Relaxed structures from a DFT study of the solute Cu on the (111) surface of Pt (Fm-3m); unreconstructed, with the B step (close-packed, with a triangular microfacet), on the vicinal (332) surface with terraces 12.8 Å wide, one Cu per 8.3 Å of step

They can include metastable forms, forms that only their symmetry keeps from distorting, and reference structures, such as a clean host or a free molecule. Many lattices were held, and may come from another functional.

A slab (1 Cu and 80 Pt atoms), relaxed in PBEsol with the first 39 atoms held:
81
Lattice="8.3082 0 0 0 12.9896 0 0 0 24.9" pbc="T T F"
Pt 1.385 8.266 5.522
Pt 4.154 8.266 5.522
Pt 6.923 8.266 5.522
Pt 0 10.628 5.94
Pt 2.769 10.628 5.94
Pt 5.539 10.628 5.94
Pt 1.385 0 6.357
Pt 4.154 0 6.357
Pt 6.923 0 6.357
Pt 0 2.362 6.775
Pt 2.769 2.362 6.775
Pt 5.539 2.362 6.775
Pt 1.385 4.723 7.192
Pt 4.154 4.723 7.192
Pt 6.923 4.723 7.192
Pt 0 7.085 7.61
Pt 2.769 7.085 7.61
Pt 5.539 7.085 7.61
Pt 1.385 9.447 8.027
Pt 4.154 9.447 8.027
Pt 6.923 9.447 8.027
Pt 0 11.809 8.445
Pt 2.769 11.809 8.445
Pt 5.539 11.809 8.445
Pt 1.385 1.181 8.862
Pt 4.154 1.181 8.862
Pt 6.923 1.181 8.862
Pt 0 3.543 9.28
Pt 2.769 3.543 9.28
Pt 5.539 3.543 9.28
Pt 1.385 5.904 9.697
Pt 4.154 5.904 9.697
Pt 6.923 5.904 9.697
Pt 0 8.266 10.115
Pt 2.769 8.266 10.115
Pt 5.539 8.266 10.115
Pt 1.385 10.628 10.533
Pt 4.154 10.628 10.533
Pt 6.923 10.628 10.533
Pt 0 0.007 10.931
Pt 2.769 0.019 10.909
Pt 5.54 0.019 10.909
Pt 1.383 2.412 11.346
Pt 4.154 2.416 11.343
Pt 6.926 2.412 11.346
Pt 0 4.816 11.784
Pt 2.766 4.814 11.778
Pt 5.542 4.814 11.778
Pt 1.378 7.12 12.254
Pt 4.154 7.108 12.264
Pt 6.93 7.12 12.254
Pt 0 9.476 12.64
Pt 2.768 9.456 12.601
Pt 5.54 9.456 12.601
Pt 1.371 11.798 13.009
Pt 4.154 11.817 12.966
Pt 6.937 11.798 13.009
Pt 0 1.177 13.381
Pt 2.77 1.176 13.37
Pt 5.538 1.176 13.37
Pt 1.383 3.584 13.757
Pt 4.154 3.591 13.753
Pt 6.925 3.584 13.757
Pt 0 6.089 14.477
Pt 2.769 6.062 14.458
Pt 5.539 6.062 14.458
Pt 1.381 8.397 14.754
Pt 4.154 8.382 14.761
Pt 6.928 8.397 14.754
Cu 0 10.661 15.111
Pt 2.756 10.661 15.098
Pt 5.552 10.661 15.098
Pt 1.378 12.939 15.485
Pt 4.154 12.939 15.491
Pt 6.93 12.939 15.485
Pt 0 2.22 15.893
Pt 2.766 2.227 15.894
Pt 5.542 2.227 15.894
Pt 1.382 4.511 16.183
Pt 4.154 4.49 16.189
Pt 6.926 4.511 16.183

A slab (1 Cu and 80 Pt atoms), relaxed in PBEsol with the first 39 atoms held:
81
Lattice="8.3082 0 0 0 12.9896 0 0 0 24.9" pbc="T T F"
Pt 1.385 8.266 5.522
Pt 4.154 8.266 5.522
Pt 6.923 8.266 5.522
Pt 0 10.628 5.94
Pt 2.769 10.628 5.94
Pt 5.539 10.628 5.94
Pt 1.385 0 6.357
Pt 4.154 0 6.357
Pt 6.923 0 6.357
Pt 0 2.362 6.775
Pt 2.769 2.362 6.775
Pt 5.539 2.362 6.775
Pt 1.385 4.723 7.192
Pt 4.154 4.723 7.192
Pt 6.923 4.723 7.192
Pt 0 7.085 7.61
Pt 2.769 7.085 7.61
Pt 5.539 7.085 7.61
Pt 1.385 9.447 8.027
Pt 4.154 9.447 8.027
Pt 6.923 9.447 8.027
Pt 0 11.809 8.445
Pt 2.769 11.809 8.445
Pt 5.539 11.809 8.445
Pt 1.385 1.181 8.862
Pt 4.154 1.181 8.862
Pt 6.923 1.181 8.862
Pt 0 3.543 9.28
Pt 2.769 3.543 9.28
Pt 5.539 3.543 9.28
Pt 1.385 5.904 9.697
Pt 4.154 5.904 9.697
Pt 6.923 5.904 9.697
Pt 0 8.266 10.115
Pt 2.769 8.266 10.115
Pt 5.539 8.266 10.115
Pt 1.385 10.628 10.533
Pt 4.154 10.628 10.533
Pt 6.923 10.628 10.533
Pt 0 0.021 10.919
Pt 2.767 0.017 10.916
Pt 5.541 0.017 10.916
Pt 1.385 2.426 11.347
Pt 4.154 2.414 11.344
Pt 6.923 2.426 11.347
Pt 0 4.825 11.807
Pt 2.768 4.816 11.783
Pt 5.54 4.816 11.783
Pt 1.374 7.104 12.279
Pt 4.154 7.1 12.264
Pt 6.934 7.104 12.279
Pt 2.772 9.446 12.598
Pt 5.537 9.446 12.598
Pt 0 9.453 12.599
Pt 1.385 11.811 12.983
Pt 4.154 11.803 12.972
Pt 6.924 11.811 12.983
Pt 0 1.191 13.37
Pt 2.77 1.172 13.368
Pt 5.538 1.172 13.368
Pt 4.154 3.587 13.748
Pt 1.381 3.599 13.763
Pt 6.928 3.599 13.763
Cu 0 6.062 14.44
Pt 2.726 6.055 14.46
Pt 5.582 6.055 14.46
Pt 1.373 8.361 14.745
Pt 6.936 8.361 14.745
Pt 4.154 8.344 14.757
Pt 0 10.647 15.113
Pt 2.778 10.657 15.119
Pt 5.53 10.657 15.119
Pt 4.154 12.949 15.497
Pt 1.382 12.953 15.5
Pt 6.926 12.953 15.5
Pt 0 2.239 15.878
Pt 2.776 2.247 15.871
Pt 5.532 2.247 15.871
Pt 1.349 4.532 16.177
Pt 4.154 4.542 16.168
Pt 6.959 4.532 16.177

A slab (1 Cu and 80 Pt atoms), relaxed in PBEsol with the first 39 atoms held:
81
Lattice="8.3082 0 0 0 12.9896 0 0 0 24.9" pbc="T T F"
Pt 1.385 8.266 5.522
Pt 4.154 8.266 5.522
Pt 6.923 8.266 5.522
Pt 0 10.628 5.94
Pt 2.769 10.628 5.94
Pt 5.539 10.628 5.94
Pt 1.385 0 6.357
Pt 4.154 0 6.357
Pt 6.923 0 6.357
Pt 0 2.362 6.775
Pt 2.769 2.362 6.775
Pt 5.539 2.362 6.775
Pt 1.385 4.723 7.192
Pt 4.154 4.723 7.192
Pt 6.923 4.723 7.192
Pt 0 7.085 7.61
Pt 2.769 7.085 7.61
Pt 5.539 7.085 7.61
Pt 1.385 9.447 8.027
Pt 4.154 9.447 8.027
Pt 6.923 9.447 8.027
Pt 0 11.809 8.445
Pt 2.769 11.809 8.445
Pt 5.539 11.809 8.445
Pt 1.385 1.181 8.862
Pt 4.154 1.181 8.862
Pt 6.923 1.181 8.862
Pt 0 3.543 9.28
Pt 2.769 3.543 9.28
Pt 5.539 3.543 9.28
Pt 1.385 5.904 9.697
Pt 4.154 5.904 9.697
Pt 6.923 5.904 9.697
Pt 0 8.266 10.115
Pt 2.769 8.266 10.115
Pt 5.539 8.266 10.115
Pt 1.385 10.628 10.533
Pt 4.154 10.628 10.533
Pt 6.923 10.628 10.533
Pt 0 0.018 10.918
Pt 2.77 0.018 10.918
Pt 5.539 0.019 10.921
Pt 1.385 2.411 11.331
Pt 4.155 2.418 11.345
Pt 6.923 2.418 11.345
Pt 0.008 4.804 11.786
Pt 2.762 4.804 11.786
Pt 5.539 4.813 11.781
Pt 1.385 7.101 12.27
Pt 4.153 7.109 12.252
Pt 6.925 7.109 12.252
Pt 0.001 9.45 12.601
Pt 2.768 9.45 12.601
Pt 5.539 9.457 12.606
Pt 1.385 11.817 12.981
Pt 4.151 11.815 12.981
Pt 6.926 11.815 12.981
Pt 0.004 1.196 13.369
Pt 2.765 1.196 13.369
Pt 5.539 1.184 13.378
Pt 1.385 3.619 13.811
Pt 4.156 3.593 13.762
Pt 6.922 3.593 13.762
Pt 0.018 6.024 14.485
Pt 2.751 6.024 14.485
Pt 5.539 6.063 14.456
Pt 1.385 8.351 14.768
Pt 4.151 8.356 14.761
Pt 6.926 8.356 14.761
Pt 0.004 10.653 15.111
Pt 2.766 10.653 15.111
Pt 5.539 10.661 15.125
Pt 4.153 12.948 15.5
Pt 6.925 12.948 15.5
Pt 1.385 12.973 15.5
Pt 5.539 2.235 15.887
Pt 0.009 2.275 15.862
Pt 2.76 2.275 15.862
Cu 1.385 4.51 16.181
Pt 4.168 4.514 16.191
Pt 6.91 4.514 16.191

A slab (1 Cu and 81 Pt atoms), relaxed in PBEsol with the first 39 atoms held:
82
Lattice="8.3082 0 0 0 12.9896 0 0 0 24.9" pbc="T T F"
Pt 1.385 8.266 5.522
Pt 4.154 8.266 5.522
Pt 6.923 8.266 5.522
Pt 0 10.628 5.94
Pt 2.769 10.628 5.94
Pt 5.539 10.628 5.94
Pt 1.385 0 6.357
Pt 4.154 0 6.357
Pt 6.923 0 6.357
Pt 0 2.362 6.775
Pt 2.769 2.362 6.775
Pt 5.539 2.362 6.775
Pt 1.385 4.723 7.192
Pt 4.154 4.723 7.192
Pt 6.923 4.723 7.192
Pt 0 7.085 7.61
Pt 2.769 7.085 7.61
Pt 5.539 7.085 7.61
Pt 1.385 9.447 8.027
Pt 4.154 9.447 8.027
Pt 6.923 9.447 8.027
Pt 0 11.809 8.445
Pt 2.769 11.809 8.445
Pt 5.539 11.809 8.445
Pt 1.385 1.181 8.862
Pt 4.154 1.181 8.862
Pt 6.923 1.181 8.862
Pt 0 3.543 9.28
Pt 2.769 3.543 9.28
Pt 5.539 3.543 9.28
Pt 1.385 5.904 9.697
Pt 4.154 5.904 9.697
Pt 6.923 5.904 9.697
Pt 0 8.266 10.115
Pt 2.769 8.266 10.115
Pt 5.539 8.266 10.115
Pt 1.385 10.628 10.533
Pt 4.154 10.628 10.533
Pt 6.923 10.628 10.533
Pt 2.769 0.012 10.918
Pt 5.541 0.015 10.922
Pt 8.306 0.015 10.922
Pt 1.38 2.401 11.341
Pt 4.159 2.401 11.341
Pt 6.923 2.418 11.351
Pt 0.002 4.813 11.782
Pt 2.769 4.79 11.754
Pt 5.537 4.813 11.782
Pt 1.365 7.136 12.233
Pt 4.174 7.136 12.233
Pt 6.923 7.12 12.263
Pt 2.769 9.442 12.636
Pt 0.008 9.455 12.63
Pt 5.531 9.455 12.63
Pt 1.388 11.813 12.986
Pt 4.15 11.813 12.986
Pt 6.923 11.811 12.983
Pt 2.769 1.186 13.377
Pt 5.541 1.188 13.385
Pt 8.306 1.188 13.385
Pt 1.37 3.577 13.77
Pt 4.169 3.577 13.77
Pt 6.923 3.603 13.77
Pt 2.769 5.974 14.225
Pt 5.551 6.076 14.457
Pt 8.296 6.076 14.457
Pt 6.923 8.391 14.786
Pt 1.388 8.36 14.864
Pt 4.15 8.36 14.864
Pt 0.005 10.676 15.134
Pt 2.769 10.671 15.13
Pt 5.533 10.676 15.134
Pt 1.385 12.982 15.506
Pt 4.154 12.982 15.506
Pt 6.923 12.972 15.5
Pt 0.004 2.28 15.901
Pt 2.769 2.286 15.888
Pt 5.535 2.28 15.901
Pt 6.923 4.542 16.209
Pt 1.396 4.591 16.225
Pt 4.142 4.591 16.225
Cu 2.769 6.834 16.503

A slab (1 Cu and 81 Pt atoms), relaxed in PBEsol with the first 39 atoms held:
82
Lattice="8.3082 0 0 0 12.9896 0 0 0 24.9" pbc="T T F"
Pt 1.385 8.266 5.522
Pt 4.154 8.266 5.522
Pt 6.923 8.266 5.522
Pt 0 10.628 5.94
Pt 2.769 10.628 5.94
Pt 5.539 10.628 5.94
Pt 1.385 0 6.357
Pt 4.154 0 6.357
Pt 6.923 0 6.357
Pt 0 2.362 6.775
Pt 2.769 2.362 6.775
Pt 5.539 2.362 6.775
Pt 1.385 4.723 7.192
Pt 4.154 4.723 7.192
Pt 6.923 4.723 7.192
Pt 0 7.085 7.61
Pt 2.769 7.085 7.61
Pt 5.539 7.085 7.61
Pt 1.385 9.447 8.027
Pt 4.154 9.447 8.027
Pt 6.923 9.447 8.027
Pt 0 11.809 8.445
Pt 2.769 11.809 8.445
Pt 5.539 11.809 8.445
Pt 1.385 1.181 8.862
Pt 4.154 1.181 8.862
Pt 6.923 1.181 8.862
Pt 0 3.543 9.28
Pt 2.769 3.543 9.28
Pt 5.539 3.543 9.28
Pt 1.385 5.904 9.697
Pt 4.154 5.904 9.697
Pt 6.923 5.904 9.697
Pt 0 8.266 10.115
Pt 2.769 8.266 10.115
Pt 5.539 8.266 10.115
Pt 1.385 10.628 10.533
Pt 4.154 10.628 10.533
Pt 6.923 10.628 10.533
Pt 2.771 0.017 10.92
Pt 5.539 0.018 10.915
Pt 8.307 0.017 10.92
Pt 1.385 2.411 11.349
Pt 4.153 2.411 11.345
Pt 6.924 2.411 11.345
Pt 0.001 4.811 11.779
Pt 2.769 4.811 11.779
Pt 5.539 4.809 11.779
Pt 1.385 7.118 12.261
Pt 4.152 7.113 12.254
Pt 6.926 7.113 12.254
Pt 0 9.458 12.613
Pt 2.77 9.458 12.613
Pt 5.539 9.454 12.604
Pt 1.385 11.808 12.992
Pt 4.154 11.81 12.987
Pt 6.923 11.81 12.987
Pt 0.004 1.175 13.386
Pt 2.766 1.175 13.386
Pt 5.539 1.177 13.378
Pt 1.385 3.588 13.76
Pt 4.152 3.583 13.757
Pt 6.925 3.583 13.757
Pt 0.001 6.058 14.456
Pt 2.768 6.058 14.456
Pt 5.539 6.052 14.45
Pt 1.385 8.364 14.782
Pt 4.161 8.354 14.771
Pt 6.916 8.354 14.771
Pt 2.811 10.638 15.136
Pt 8.267 10.638 15.136
Pt 5.539 10.653 15.129
Pt 1.385 12.981 15.529
Pt 4.162 12.959 15.513
Pt 6.916 12.959 15.513
Pt 2.777 2.25 15.899
Pt 5.539 2.244 15.893
Pt 8.301 2.25 15.899
Pt 1.385 4.521 16.196
Pt 4.155 4.522 16.193
Pt 6.923 4.522 16.193
Cu 1.385 11.06 17.113

A slab (1 Cu and 81 Pt atoms), relaxed in PBEsol with the first 39 atoms held:
82
Lattice="8.3082 0 0 0 12.9896 0 0 0 24.9" pbc="T T F"
Pt 1.385 8.266 5.522
Pt 4.154 8.266 5.522
Pt 6.923 8.266 5.522
Pt 0 10.628 5.94
Pt 2.769 10.628 5.94
Pt 5.539 10.628 5.94
Pt 1.385 0 6.357
Pt 4.154 0 6.357
Pt 6.923 0 6.357
Pt 0 2.362 6.775
Pt 2.769 2.362 6.775
Pt 5.539 2.362 6.775
Pt 1.385 4.723 7.192
Pt 4.154 4.723 7.192
Pt 6.923 4.723 7.192
Pt 0 7.085 7.61
Pt 2.769 7.085 7.61
Pt 5.539 7.085 7.61
Pt 1.385 9.447 8.027
Pt 4.154 9.447 8.027
Pt 6.923 9.447 8.027
Pt 0 11.809 8.445
Pt 2.769 11.809 8.445
Pt 5.539 11.809 8.445
Pt 1.385 1.181 8.862
Pt 4.154 1.181 8.862
Pt 6.923 1.181 8.862
Pt 0 3.543 9.28
Pt 2.769 3.543 9.28
Pt 5.539 3.543 9.28
Pt 1.385 5.904 9.697
Pt 4.154 5.904 9.697
Pt 6.923 5.904 9.697
Pt 0 8.266 10.115
Pt 2.769 8.266 10.115
Pt 5.539 8.266 10.115
Pt 1.385 10.628 10.533
Pt 4.154 10.628 10.533
Pt 6.923 10.628 10.533
Pt 0 0.018 10.925
Pt 2.771 0.018 10.92
Pt 5.538 0.018 10.92
Pt 1.386 2.411 11.347
Pt 4.154 2.405 11.348
Pt 6.922 2.411 11.347
Pt 0 4.808 11.78
Pt 2.77 4.808 11.78
Pt 5.538 4.808 11.78
Pt 1.384 7.113 12.255
Pt 4.154 7.112 12.255
Pt 6.925 7.113 12.255
Pt 0 9.459 12.618
Pt 2.769 9.458 12.604
Pt 5.539 9.458 12.604
Pt 1.383 11.812 12.989
Pt 4.154 11.813 12.988
Pt 6.925 11.812 12.989
Pt 0 1.173 13.393
Pt 2.764 1.172 13.391
Pt 5.544 1.172 13.391
Pt 1.382 3.578 13.761
Pt 4.154 3.577 13.759
Pt 6.926 3.578 13.761
Pt 2.77 6.05 14.45
Pt 5.538 6.05 14.45
Pt 0 6.054 14.454
Pt 1.396 8.351 14.77
Pt 4.154 8.362 14.769
Pt 6.912 8.351 14.77
Pt 0 10.61 15.127
Pt 2.776 10.647 15.129
Pt 5.532 10.647 15.129
Pt 1.433 12.968 15.528
Pt 4.154 12.951 15.522
Pt 6.875 12.968 15.528
Pt 0 2.237 15.911
Pt 2.778 2.254 15.907
Pt 5.531 2.254 15.907
Pt 1.382 4.519 16.193
Pt 4.154 4.525 16.195
Pt 6.927 4.519 16.193
Cu 0 11.897 17.235
